Relaxed structures: P63mc AlN(10-10) on Cmcm CaSO4(001)

4 cells of AlN(10-10) on 3 of CaSO4(001), with [1-210] along [010]; the film is strained by +4.8% and −0.4% in the plane and −0.8% along its normal. The learned potential PET-MAD placed the film on the substrate, for up to three pairs of terminations. DFT then relaxed up to 6 Å on each side of the interface, with the rest of the substrate held and the rest of the film rigid, and the same atoms of each slab alone.

The interface (56 Al, 18 Ca, 56 N, 72 O and 18 S atoms), relaxed in r2SCAN+rVV10:
220
Lattice="-4.1084 4.6169 0 -5.7284 -9.2339 0 0 0 51.2" pbc="T T F"
O -5.979 -3.744 6.537
O -5.439 0.873 6.537
O -0.79 0.873 6.537
O -6.846 -6.206 7.649
O -6.306 -1.589 7.649
O -1.658 -1.589 7.649
O -8.076 -3.164 7.655
O -3.428 -3.164 7.655
S -6.593 -3.049 7.668
S -1.944 -3.049 7.668
O -2.888 1.453 7.655
S -1.405 1.568 7.668
Ca -4.59 -5.302 7.758
Ca -4.05 -0.685 7.758
Ca -3.51 3.932 7.758
O -6.045 -3.658 8.913
O -5.505 0.959 8.913
O -0.857 0.959 8.913
O -4.339 -5.573 10.026
O -3.799 -0.956 10.026
O -3.259 3.661 10.026
O -6.93 -6.093 11.219
Ca -5.799 -3.93 11.202
O -8.171 -3.06 11.217
O -3.522 -3.06 11.217
S -7.861 -1.615 11.214
S -3.213 -1.615 11.214
O -6.39 -1.476 11.219
O -1.742 -1.476 11.219
Ca -5.259 0.687 11.202
Ca -0.611 0.687 11.202
O -2.982 1.557 11.217
S -2.673 3.002 11.214
O -4.347 -5.563 12.391
O -3.807 -0.946 12.391
O -3.267 3.671 12.391
O -6.03 -3.671 13.517
O -5.49 0.946 13.517
O -0.842 0.946 13.517
O -6.851 -6.185 14.697
Ca -4.575 -5.307 14.697
O -8.086 -3.148 14.697
O -3.438 -3.148 14.697
S -6.618 -3.011 14.697
S -1.969 -3.011 14.697
O -6.311 -1.568 14.697
O -1.662 -1.568 14.697
Ca -4.035 -0.69 14.697
O -2.898 1.469 14.697
S -1.429 1.606 14.697
Ca -3.495 3.927 14.697
O -6.03 -3.671 15.876
O -5.49 0.946 15.876
O -0.842 0.946 15.876
O -4.347 -5.563 17.003
O -3.807 -0.946 17.003
O -3.267 3.671 17.003
O -6.939 -6.086 18.182
Ca -5.802 -3.927 18.182
O -8.175 -3.049 18.182
O -3.526 -3.049 18.182
S -7.868 -1.606 18.182
S -3.219 -1.606 18.182
O -6.399 -1.469 18.182
O -1.751 -1.469 18.182
Ca -5.262 0.69 18.182
Ca -0.614 0.69 18.182
O -2.986 1.568 18.182
S -2.679 3.011 18.182
O -4.347 -5.563 19.362
O -3.807 -0.946 19.362
O -3.267 3.671 19.362
O -6.03 -3.671 20.488
O -5.49 0.946 20.488
O -0.842 0.946 20.488
Ca -9.223 -5.288 21.61
S -7.151 -7.609 21.662
O -6.829 -6.17 21.662
Ca -4.537 -5.266 21.684
O -8.102 -3.135 21.679
O -3.422 -3.119 21.684
S -6.62 -3.035 21.683
S -1.947 -2.985 21.68
O -6.299 -1.591 21.688
O -1.653 -1.53 21.652
Ca -4.061 -0.674 21.726
O -2.892 1.494 21.682
O -6.064 -3.762 22.84
O -6.554 -8.273 22.852
O -5.439 1.008 22.865
O -8.836 -5.387 23.924
O -4.223 -5.334 24.07
O -3.7 -0.53 24.118
O -6.105 -1.647 24.412
O -3.443 -2.909 24.622
O -6.731 -5.973 25.038
S -7.405 -1.379 25.002
Ca -6.206 -8.427 25.075
S -8.197 -6.061 25.063
S -3.271 -1.54 25.098
O -2.814 1.752 25.147
Ca -5.695 -3.832 25.269
O -8.008 -2.647 25.449
O -1.827 -1.321 25.378
Ca -5.096 1.001 25.447
O -7.092 -0.357 26.105
O -8.727 -5.306 26.25
O -4.173 -1.383 26.304
N -6.24 -3.6 27.808
N -4.545 2.029 27.846
Al -3.028 -4.867 28.028
Al -4.891 -2.351 28.003
Al -3.219 3.29 28.017
N -4.385 -6.04 28.086
N -2.382 -0.148 28.074
Al -1.099 1.033 28.354
Al -5.832 -5.21 28.733
N -3.36 -3.124 28.709
Al -7.825 -2.975 28.701
Al -1.901 -1.825 28.708
Al -3.98 0.513 28.747
N -7.328 -6.493 28.783
N -9.299 -4.281 28.798
N -5.463 -0.766 28.757
N -5.356 -4.812 30.57
Al -3.892 -3.548 30.552
N -7.375 -2.548 30.557
N -1.437 -1.395 30.563
Al -5.948 -1.244 30.566
N -3.513 0.945 30.579
Al -2.085 2.249 30.617
Al -4.098 4.511 30.614
N -6.267 -7.719 31.426
Al -4.785 -6.412 31.409
N -4.414 -1.949 31.427
Al -2.955 -0.655 31.431
N -6.486 0.35 31.436
Al -5.03 1.642 31.448
N -8.309 -5.401 31.469
Al -6.846 -4.104 31.452
N -4.317 -5.994 33.226
N -6.371 -3.685 33.226
Al -4.916 -2.39 33.225
N -2.48 -0.223 33.226
Al -6.97 -0.081 33.225
Al -1.025 1.073 33.225
N -4.534 2.086 33.226
Al -3.079 3.382 33.225
N -7.291 -6.571 34.111
Al -5.835 -5.276 34.112
N -9.345 -4.262 34.111
N -3.399 -3.108 34.111
Al -7.889 -2.967 34.112
Al -1.944 -1.813 34.112
N -5.454 -0.8 34.111
Al -3.998 0.495 34.112
N -5.344 -4.84 35.891
Al -3.889 -3.544 35.89
N -7.398 -2.531 35.891
N -1.453 -1.377 35.891
Al -5.943 -1.235 35.89
N -3.507 0.932 35.891
Al -2.052 2.227 35.89
Al -4.106 4.536 35.89
N -6.264 -7.725 36.776
Al -4.808 -6.43 36.777
N -8.318 -5.417 36.776
Al -6.862 -4.121 36.777
N -4.426 -1.954 36.776
Al -2.971 -0.659 36.777
N -6.481 0.354 36.776
Al -5.025 1.65 36.777
N -4.317 -5.994 38.556
N -6.371 -3.685 38.556
Al -4.916 -2.39 38.555
N -2.48 -0.223 38.556
Al -6.97 -0.081 38.555
Al -1.025 1.073 38.555
N -4.534 2.086 38.556
Al -3.079 3.382 38.555
N -7.291 -6.571 39.441
Al -5.835 -5.276 39.442
N -9.345 -4.262 39.441
N -3.399 -3.108 39.441
Al -7.889 -2.967 39.442
Al -1.944 -1.813 39.442
N -5.454 -0.8 39.441
Al -3.998 0.495 39.442
N -5.337 -4.835 41.23
Al -3.876 -3.534 41.228
N -7.391 -2.527 41.23
N -1.446 -1.373 41.23
Al -5.93 -1.225 41.228
N -3.5 0.936 41.23
Al -2.039 2.238 41.228
Al -4.093 4.546 41.228
N -6.259 -7.722 42.091
Al -4.818 -6.442 42.064
N -8.313 -5.414 42.091
Al -6.872 -4.133 42.064
N -4.421 -1.951 42.091
Al -2.981 -0.67 42.064
N -6.476 0.358 42.091
Al -5.035 1.638 42.064
N -4.289 -5.971 43.921
N -6.343 -3.662 43.921
N -2.452 -0.2 43.921
N -4.506 2.109 43.921
Al -4.881 -2.362 43.961
Al -6.935 -0.053 43.961
Al -0.989 1.101 43.961
Al -3.043 3.409 43.961
Al -5.932 -5.365 44.509
Al -7.986 -3.056 44.509
Al -2.04 -1.902 44.509
Al -4.095 0.407 44.509
N -7.247 -6.536 44.681
N -9.301 -4.227 44.681
N -3.355 -3.073 44.681
N -5.41 -0.765 44.681

The strained slab of P63mc AlN(10-10) alone (56 Al and 56 N atoms), relaxed in r2SCAN+rVV10:
112
Lattice="-4.1084 4.6169 0 -5.7284 -9.2339 0 0 0 30.24" pbc="T T F"
N -4.28 -5.971 6.766
N -6.335 -3.663 6.766
N -2.443 -0.2 6.766
N -4.497 2.108 6.766
Al -5.021 -2.493 6.941
Al -7.075 -0.185 6.941
Al -1.129 0.969 6.941
Al -3.183 3.278 6.941
N -7.268 -6.561 7.535
Al -5.805 -5.259 7.486
N -9.322 -4.253 7.535
N -3.376 -3.099 7.535
Al -7.859 -2.951 7.486
Al -1.913 -1.797 7.486
N -5.431 -0.79 7.535
Al -3.968 0.512 7.486
N -5.346 -4.851 9.359
Al -3.904 -3.568 9.38
N -7.401 -2.543 9.359
N -1.455 -1.389 9.359
Al -5.958 -1.259 9.38
N -3.509 0.92 9.359
Al -2.067 2.203 9.38
Al -4.121 4.512 9.38
N -6.264 -7.736 10.224
Al -4.8 -6.433 10.219
N -8.319 -5.428 10.224
Al -6.855 -4.125 10.219
N -4.427 -1.965 10.224
Al -2.963 -0.662 10.219
N -6.481 0.344 10.224
Al -5.017 1.646 10.219
N -4.323 -6.008 12.012
N -6.377 -3.7 12.012
Al -4.922 -2.404 12.011
N -2.486 -0.237 12.012
Al -6.976 -0.096 12.011
Al -1.03 1.059 12.011
N -4.54 2.071 12.012
Al -3.084 3.367 12.011
N -7.296 -6.585 12.897
Al -5.841 -5.29 12.899
N -9.35 -4.277 12.897
N -3.405 -3.123 12.897
Al -7.895 -2.982 12.899
Al -1.949 -1.828 12.899
N -5.459 -0.814 12.897
Al -4.004 0.481 12.899
N -5.35 -4.854 14.678
Al -3.894 -3.558 14.676
N -7.404 -2.545 14.678
N -1.458 -1.391 14.678
Al -5.949 -1.25 14.676
N -3.513 0.917 14.678
Al -2.057 2.213 14.676
Al -4.112 4.521 14.676
N -6.269 -7.74 15.562
Al -4.814 -6.444 15.564
N -8.323 -5.431 15.562
Al -6.868 -4.136 15.564
N -4.432 -1.969 15.562
Al -2.977 -0.673 15.564
N -6.486 0.34 15.562
Al -5.031 1.635 15.564
N -4.323 -6.008 17.343
N -6.377 -3.7 17.343
Al -4.922 -2.404 17.341
N -2.486 -0.237 17.343
Al -6.976 -0.096 17.341
Al -1.03 1.059 17.341
N -4.54 2.071 17.343
Al -3.084 3.367 17.341
N -7.296 -6.585 18.228
Al -5.841 -5.29 18.229
N -9.35 -4.277 18.228
N -3.405 -3.123 18.228
Al -7.895 -2.982 18.229
Al -1.949 -1.828 18.229
N -5.459 -0.814 18.228
Al -4.004 0.481 18.229
N -5.343 -4.85 20.016
Al -3.881 -3.548 20.014
N -7.397 -2.542 20.016
N -1.451 -1.387 20.016
Al -5.936 -1.239 20.014
N -3.506 0.921 20.016
Al -2.044 2.223 20.014
Al -4.098 4.532 20.014
Al -4.823 -6.456 20.85
Al -6.878 -4.148 20.85
Al -2.986 -0.685 20.85
Al -5.04 1.623 20.85
N -6.264 -7.737 20.878
N -8.319 -5.428 20.878
N -4.427 -1.965 20.878
N -6.481 0.343 20.878
N -4.295 -5.986 22.707
N -6.349 -3.677 22.707
Al -4.886 -2.376 22.747
N -2.457 -0.214 22.707
Al -6.94 -0.068 22.747
Al -0.995 1.086 22.747
N -4.512 2.094 22.707
Al -3.049 3.395 22.747
Al -5.937 -5.379 23.295
Al -7.992 -3.071 23.295
Al -2.046 -1.916 23.295
Al -4.1 0.392 23.295
N -7.252 -6.55 23.467
N -9.307 -4.242 23.467
N -3.361 -3.088 23.467
N -5.415 -0.779 23.467
